Relaxed structures from a DFT study of a regular O atom near the interface of amorphous Al2O3 on amorphous In3GaZn2O8

They can include metastable forms and reference structures, such as a clean host or a free molecule. Learned potentials proposed many of the starting structures, and made any amorphous part.

A reaction's end (Al52Ga10HIn30O158Zn20, charge +1), relaxed in r2SCAN:
271
Lattice="11 0 0 0 11 0 0 0 26.1985" pbc="T T T"
O 0.363 10.125 0.204
In 8.279 3.517 0.306
O 7.52 9.451 0.256
In 2.509 3.722 0.597
O 5.549 7.106 0.609
Zn 6.907 0.211 0.84
Zn 3.571 0.356 0.789
Ga 5.704 5.214 1.044
O 9.252 5.188 0.972
O 5.937 3.172 1.148
In 3.481 7.441 1.11
In 9.395 9.168 1.089
O 1.339 7.769 1.195
O 3.821 5.191 1.41
In 0.097 6.068 1.423
Zn 0.011 2.477 1.586
O 9.144 2.271 1.697
O 3.265 9.679 1.736
O 3.253 2.051 1.929
Zn 1.327 9.765 1.958
O 1.023 3.988 2.296
O 5.797 0.122 2.447
O 9.402 7.522 2.399
O 8.8 10.586 2.542
O 0.808 0.832 2.553
Zn 8.432 5.754 2.643
O 6.514 5.593 2.74
In 5.289 2.137 2.796
O 3.951 7.234 3.184
Zn 4.013 5.136 3.393
Ga 10.272 0.148 3.491
Ga 2.269 1.582 3.478
Zn 8.801 2.797 3.49
O 0.526 6.532 3.628
O 0.183 9.481 3.607
In 4.243 9.478 3.575
O 7.13 2.001 3.948
O 9.392 4.553 3.998
Ga 10.148 7.761 4.093
In 7.198 10.718 4.121
O 4.633 3.51 4.228
O 6.106 8.927 4.221
O 3.439 0.367 4.272
In 0.575 4.438 4.325
Zn 2.286 7.12 4.263
In 6.299 6.865 4.5
O 10.042 1.591 4.587
O 2.579 5.287 4.829
O 1.697 2.569 4.942
O 8.457 7.143 4.977
O 2.893 8.712 5.199
Zn 1.134 9.506 5.328
O 8.816 10.225 5.48
In 6.254 2.873 5.639
O 6.767 4.993 5.673
O 6.217 0.51 5.923
O 10.772 8.144 5.885
Zn 4.19 0.52 6.031
In 8.873 5.079 6.02
In 3.09 3.886 6.179
O 5.081 6.929 6.24
O 0.013 4.841 6.335
In 9.114 1.133 6.38
Zn 1.119 1.558 6.59
O 4.437 2.38 6.643
O 8.141 3.017 6.729
In 8.752 8.453 6.717
O 1.256 10.638 6.837
Zn 0.31 6.602 7.037
In 3.833 8.267 7.095
Zn 5.789 5.503 7.304
O 9.311 6.538 7.634
O 4.201 10.309 7.599
O 2.016 2.879 7.736
O 10.578 1.598 7.838
O 1.726 7.77 7.881
O 7.087 8.749 7.917
In 6.304 10.77 7.942
O 8.193 0.545 8.147
O 4.122 4.725 8.095
Ga 0.975 9.497 8.214
In 3.941 2.584 8.725
In 7.702 2.873 8.817
O 5.905 1.747 8.881
O 6.807 4.889 8.893
O 10.2 9.328 8.881
In 0.395 3.131 9.12
Zn 8.632 5.651 9.212
O 4.316 8.038 9.215
In 9.593 0.369 9.563
O 9.469 3.917 9.597
Zn 2.285 7.508 9.817
In 6.511 8.168 9.842
O 1.78 9.699 9.877
In 3.92 10.118 9.879
O 3.244 1.094 9.993
In 4.791 5.208 10.069
O 6.028 10.216 10.143
Ga 10.143 8.071 10.299
O 1.903 3.791 10.397
O 8.486 7.263 10.393
O 10.927 1.496 10.566
O 0.52 6.972 10.642
Zn 1.539 0.489 10.739
O 8.055 1.683 10.67
O 4.66 3.251 10.734
Zn 6.036 1.562 10.862
O 3.201 6.346 11.084
O 6.018 6.513 11.123
Ga 3.043 2.792 11.606
H 8.726 9.495 11.66
O 9.7 9.484 11.653
In 9.282 2.856 11.847
In 1.446 5.333 11.876
O 3.761 9.538 12.023
Zn 7.879 6.345 12.108
In 4.529 7.489 12.311
O 2.177 1.324 12.385
O 10.858 4 12.396
O 7.971 4.485 12.544
O 5.416 1.222 12.645
O 6.32 8.582 12.65
Zn 5.557 10.342 12.799
O 2.929 4.124 12.872
O 10.046 1.389 13.345
O 8.704 7.506 13.511
Ga 9.975 8.847 13.466
Ga 0.868 1.427 13.64
O 0.693 8.337 13.741
In 2.517 9.464 13.683
O 0.908 5.651 14.021
O 3.461 7.525 14.028
Al 10.958 4.203 14.13
Ga 5.916 2.054 14.186
O 5.705 3.894 14.218
Al 7.562 4.207 14.249
Zn 3.88 4.498 14.392
O 7.725 2.4 14.453
In 7.127 8.461 14.602
O 1.328 10.92 14.594
O 6.35 10.411 14.68
O 0.938 2.883 14.755
O 9.428 9.89 14.884
O 9.434 4.503 14.964
Al 0.78 7.057 14.982
In 9.152 1.07 15.242
O 7.28 5.7 15.33
O 3.076 9.369 15.75
O 5.252 1.556 15.902
O 4.065 5.75 15.93
Al 8.976 5.948 15.931
O 10.219 7.245 15.858
Al 3.665 7.621 15.885
O 5.628 7.664 15.96
O 1.945 6.864 16.245
Al 6.143 0.044 16.289
O 3.014 3.508 16.301
Al 1.826 10.504 16.302
Al 5.789 5.828 16.4
Al 9.766 8.937 16.387
Al 1.228 2.638 16.518
O 8.081 8.431 16.65
O 10.392 2.058 16.714
Al 2.392 5.171 16.722
O 7.824 0.381 16.802
O 2.048 1.13 16.895
Al 4.55 2.844 16.952
O 0.294 9.701 16.974
O 0.648 4.307 17.073
O 5.755 4.151 17.216
O 5.499 9.838 17.406
Al 9.782 3.561 17.451
O 8.885 5.133 17.501
Al 6.533 8.26 17.511
O 8.046 2.859 17.866
O 3.865 7.747 17.881
O 6.622 6.387 17.978
Al 7.274 4.436 18.125
O 2.589 10.247 18.235
Al 7.911 1.201 18.368
O 4.209 2.002 18.444
Al 4.093 9.403 18.368
O 2.553 5.297 18.472
Al 2.536 1.124 18.727
Al 0.839 9.612 18.713
O 1.423 2.567 18.832
Al 2.715 6.96 18.965
Al 1.111 4.37 19.11
O 6.468 0.584 19.197
O 10.184 3.489 19.241
O 1.326 7.988 19.187
O 6.82 8.541 19.263
O 10.147 9.085 19.299
O 9.324 0.868 19.389
O 0.028 5.741 19.497
O 0.785 0.204 19.59
Al 10.881 1.843 19.566
Al 7.209 6.809 19.703
O 7.502 4.738 19.884
Al 10.661 7.433 19.945
Al 5.059 1.53 19.96
Al 9.426 5.039 20.031
O 8.916 6.811 20.07
O 4.525 9.366 20.159
Al 6.373 9.985 20.321
Al 9.469 10.344 20.296
O 3.353 0.875 20.408
O 3.436 6.787 20.558
O 5.889 2.839 20.942
O 1.838 4.311 20.905
O 5.924 6.396 20.876
O 7.963 10.201 21.108
O 0.415 1.909 21.306
Al 6.102 4.646 21.309
Al 4.817 7.769 21.312
O 5.551 0.36 21.42
Al 0.932 0.196 21.498
Al 3.773 10.474 21.511
Al 2.943 5.498 21.642
O 2.056 9.831 21.569
O 9.777 4.665 21.736
O 0.146 7.425 21.658
O 10.398 10.398 21.773
O 6.162 8.773 21.981
Al 1.378 3.094 22.098
O 4.356 4.565 22.197
Al 6.43 1.699 22.269
Al 1.697 8.159 22.416
Al 0.148 5.763 22.582
O 3.623 8.297 22.594
O 8.121 2.155 22.687
Al 7.561 9.51 22.681
O 7.156 4.786 22.818
O 1.926 6.324 22.813
Al 8.716 3.884 22.914
O 2.772 2.386 22.977
O 0.696 4.07 23.334
O 3.953 10.897 23.334
O 0.991 0.423 23.467
Al 4.123 3.395 23.51
O 8.988 8.857 23.5
Al 10.453 9.98 23.47
O 7.028 10.991 23.647
O 5.565 2.366 23.685
Al 2.632 0.869 23.905
O 0.749 8.803 23.89
O 10.1 5.938 23.996
O 5.007 6.41 24.051
Al 8.358 1.248 24.243
Al 6.546 5.717 24.227
Al 4.115 7.86 24.218
Al 5.373 10.74 24.387
Al 9.283 7.365 24.493
O 9.791 0.288 24.59
O 9.282 3.462 24.558
O 7.566 7.058 24.848
O 5.359 9.04 24.833
Al 10.968 4.078 24.921
O 3.981 3.38 25.286
Al 0.483 0.7 25.366
O 2.799 8.025 25.363
O 2.308 0.741 25.59
Al 5.649 2.566 25.599
O 6.554 4.558 25.565
O 7.419 1.751 25.66
Al 1.013 8.437 25.657
O 5.15 0.735 25.843
O 0.376 2.45 25.827
Al 6.534 8.156 25.83
O 10.246 7.837 25.88
O 1.03 5.029 25.992

A reaction's end (Al52Ga10HIn30O158Zn20, charge +1), relaxed in HSE06:
271
Lattice="11 0 0 0 11 0 0 0 26.1985" pbc="T T T"
O 7.515 9.459 0.246
O 0.321 10.056 0.205
In 8.243 3.531 0.355
In 2.55 3.721 0.643
O 5.516 7.159 0.615
Zn 6.922 0.227 0.799
Zn 3.593 0.324 0.778
O 9.227 5.174 1.016
Ga 5.706 5.268 1.033
In 9.376 9.117 1.047
O 5.954 3.191 1.133
In 3.456 7.451 1.103
O 1.309 7.706 1.153
O 3.831 5.202 1.41
In 0.079 6.016 1.397
Zn 0.031 2.413 1.605
O 9.159 2.271 1.692
O 3.248 9.654 1.754
O 3.259 2.023 1.933
Zn 1.31 9.728 1.948
O 1.034 3.95 2.298
O 5.817 0.141 2.416
O 9.43 7.511 2.37
O 8.817 10.535 2.533
O 0.816 0.792 2.576
O 6.5 5.633 2.735
Zn 8.431 5.759 2.688
In 5.317 2.137 2.762
O 3.915 7.225 3.173
Zn 4.027 5.116 3.398
Ga 10.267 0.096 3.498
Ga 2.283 1.546 3.489
Zn 8.824 2.751 3.497
O 0.525 6.493 3.61
O 0.201 9.448 3.618
In 4.198 9.434 3.597
O 7.133 1.986 3.944
O 9.395 4.518 4.007
Ga 10.169 7.744 4.062
In 7.182 10.709 4.092
O 4.654 3.474 4.196
O 6.076 8.93 4.202
O 3.429 0.319 4.289
In 0.579 4.419 4.32
Zn 2.278 7.074 4.271
In 6.294 6.874 4.503
O 10.04 1.535 4.598
O 2.59 5.241 4.834
O 1.698 2.545 4.944
O 8.447 7.123 4.919
O 2.87 8.666 5.219
Zn 1.122 9.478 5.365
O 8.785 10.211 5.462
In 6.249 2.868 5.617
O 6.766 4.983 5.663
O 6.241 0.513 5.927
O 10.738 8.122 5.866
Zn 4.225 0.515 6.027
In 8.869 5.047 6.007
In 3.058 3.86 6.206
O 5.085 6.93 6.231
O 0.01 4.841 6.312
In 9.076 1.114 6.374
Zn 1.097 1.546 6.605
O 4.442 2.386 6.637
In 8.714 8.421 6.648
O 8.119 3.001 6.723
O 1.22 10.622 6.865
Zn 0.277 6.601 7.035
In 3.83 8.251 7.095
Zn 5.781 5.485 7.29
O 9.269 6.522 7.587
O 4.233 10.279 7.579
O 10.543 1.625 7.82
O 2.014 2.86 7.761
O 1.7 7.763 7.888
O 7.099 8.741 7.885
In 6.314 10.761 7.945
O 4.117 4.707 8.094
O 8.192 0.531 8.151
Ga 0.973 9.489 8.25
In 3.961 2.562 8.723
In 7.708 2.892 8.812
O 5.925 1.752 8.901
O 6.798 4.892 8.889
O 10.22 9.358 8.954
In 0.385 3.128 9.131
Zn 8.627 5.663 9.2
O 4.321 8.01 9.184
In 9.605 0.403 9.539
O 9.475 3.931 9.562
Zn 2.255 7.519 9.83
In 6.512 8.132 9.784
O 3.277 1.044 9.933
O 1.818 9.678 9.889
In 3.945 10.085 9.872
In 4.752 5.228 10.056
O 6.04 10.155 10.118
O 1.851 3.846 10.412
O 8.479 7.263 10.396
Ga 10.122 8.099 10.352
O 10.958 1.479 10.54
Zn 1.591 0.505 10.727
O 8.078 1.727 10.667
O 4.61 3.273 10.724
O 0.495 6.993 10.681
Zn 6.04 1.607 10.876
O 3.185 6.365 11.084
O 5.992 6.526 11.096
Ga 2.998 2.893 11.62
H 8.724 9.528 11.711
O 9.691 9.472 11.717
In 9.267 2.862 11.895
In 1.403 5.378 11.899
O 3.764 9.536 12.042
Zn 7.852 6.373 12.134
In 4.52 7.489 12.311
O 2.187 1.397 12.36
O 10.843 4 12.423
O 7.977 4.507 12.583
O 5.484 1.206 12.654
O 6.298 8.542 12.71
Zn 5.561 10.322 12.82
O 2.922 4.212 12.881
O 10.072 1.403 13.364
Ga 9.968 8.84 13.518
Ga 0.897 1.447 13.641
O 8.689 7.513 13.562
In 2.525 9.432 13.705
O 0.69 8.349 13.786
O 0.856 5.68 14.019
O 3.473 7.519 14.038
Ga 5.945 2.035 14.204
O 5.712 3.871 14.236
Al 10.953 4.208 14.156
Al 7.56 4.206 14.279
Zn 3.89 4.476 14.421
O 7.75 2.4 14.453
In 7.114 8.464 14.639
O 1.392 10.941 14.576
O 6.362 10.415 14.703
O 0.963 2.9 14.759
O 9.445 9.909 14.919
O 9.442 4.496 15.022
Al 0.77 7.061 15.015
In 9.17 1.078 15.253
O 7.283 5.688 15.363
O 3.08 9.358 15.762
O 5.275 1.557 15.918
O 10.215 7.258 15.891
Al 3.667 7.612 15.898
O 4.074 5.752 15.95
Al 8.973 5.96 15.958
O 5.631 7.66 15.981
Al 6.163 0.047 16.312
O 3.038 3.513 16.302
O 1.952 6.851 16.25
Al 1.844 10.515 16.299
Al 5.791 5.831 16.425
Al 9.767 8.951 16.418
Al 1.241 2.645 16.525
O 10.406 2.071 16.701
Al 2.408 5.168 16.741
O 8.079 8.441 16.664
O 7.842 0.398 16.807
O 2.063 1.139 16.894
Al 4.569 2.846 16.963
O 0.313 9.713 16.967
O 0.671 4.315 17.061
O 5.763 4.156 17.233
Al 9.793 3.577 17.426
O 5.508 9.836 17.416
O 8.9 5.153 17.534
Al 6.533 8.258 17.528
O 8.062 2.88 17.855
O 3.862 7.748 17.892
O 6.626 6.391 17.99
Al 7.282 4.449 18.134
O 2.6 10.263 18.233
Al 7.921 1.227 18.366
Al 4.093 9.405 18.364
O 4.22 2.017 18.455
O 2.558 5.3 18.488
Al 2.554 1.139 18.726
Al 0.852 9.626 18.703
O 1.436 2.576 18.823
Al 2.71 6.964 18.976
Al 1.106 4.376 19.108
O 6.473 0.612 19.18
O 10.212 3.501 19.209
O 1.331 8.006 19.187
O 6.805 8.538 19.275
O 10.148 9.097 19.265
O 9.337 0.886 19.373
O 0.037 5.763 19.461
O 0.788 0.211 19.58
Al 10.893 1.855 19.554
Al 7.207 6.809 19.718
O 7.5 4.759 19.887
Al 10.66 7.446 19.923
Al 5.076 1.557 19.976
Al 9.433 5.053 19.976
O 8.921 6.821 20.045
O 4.52 9.384 20.154
Al 6.366 10.007 20.306
Al 9.475 10.356 20.268
O 3.355 0.901 20.407
O 3.426 6.795 20.572
O 1.823 4.327 20.92
O 5.922 6.41 20.896
O 5.895 2.862 20.97
O 7.965 10.219 21.072
O 0.43 1.909 21.292
Al 6.115 4.657 21.337
Al 4.814 7.788 21.314
O 5.565 0.392 21.399
Al 0.936 0.198 21.483
Al 3.78 10.504 21.488
O 0.137 7.441 21.635
O 2.066 9.842 21.562
O 9.823 4.644 21.651
Al 2.926 5.513 21.663
O 10.399 10.403 21.745
O 6.145 8.819 21.979
Al 1.354 3.108 22.101
O 4.341 4.585 22.227
Al 6.481 1.714 22.3
Al 1.682 8.165 22.4
Al 0.093 5.767 22.54
O 3.6 8.283 22.594
O 8.142 2.292 22.698
Al 7.539 9.588 22.66
O 7.161 4.854 22.842
O 1.866 6.317 22.819
O 2.736 2.412 23.016
Al 8.796 4.089 22.983
O 0.625 4.058 23.345
O 3.961 10.925 23.296
O 0.989 0.419 23.446
Al 10.421 9.989 23.438
Al 4.114 3.398 23.52
O 8.949 8.898 23.476
O 7.022 0.087 23.586
O 5.557 2.385 23.692
O 9.799 5.893 23.781
Al 2.626 0.856 23.888
O 0.718 8.808 23.869
O 4.973 6.444 24.091
Al 6.515 5.763 24.236
Al 4.098 7.904 24.221
Al 8.482 1.458 24.251
Al 5.388 10.798 24.344
Al 9.208 7.378 24.421
O 9.799 0.309 24.568
O 9.319 3.361 24.603
O 7.513 7.114 24.846
O 5.338 9.098 24.818
Al 0.047 3.829 24.964
Al 0.504 0.591 25.349
O 3.976 3.374 25.302
O 2.776 8.036 25.359
O 2.322 0.598 25.561
Al 5.65 2.566 25.59
O 6.563 4.618 25.585
Al 0.981 8.4 25.627
O 7.426 1.786 25.651
O 5.158 0.75 25.829
O 10.223 7.772 25.799
Al 6.492 8.2 25.819
O 0.433 2.31 25.855
O 0.99 4.913 25.991
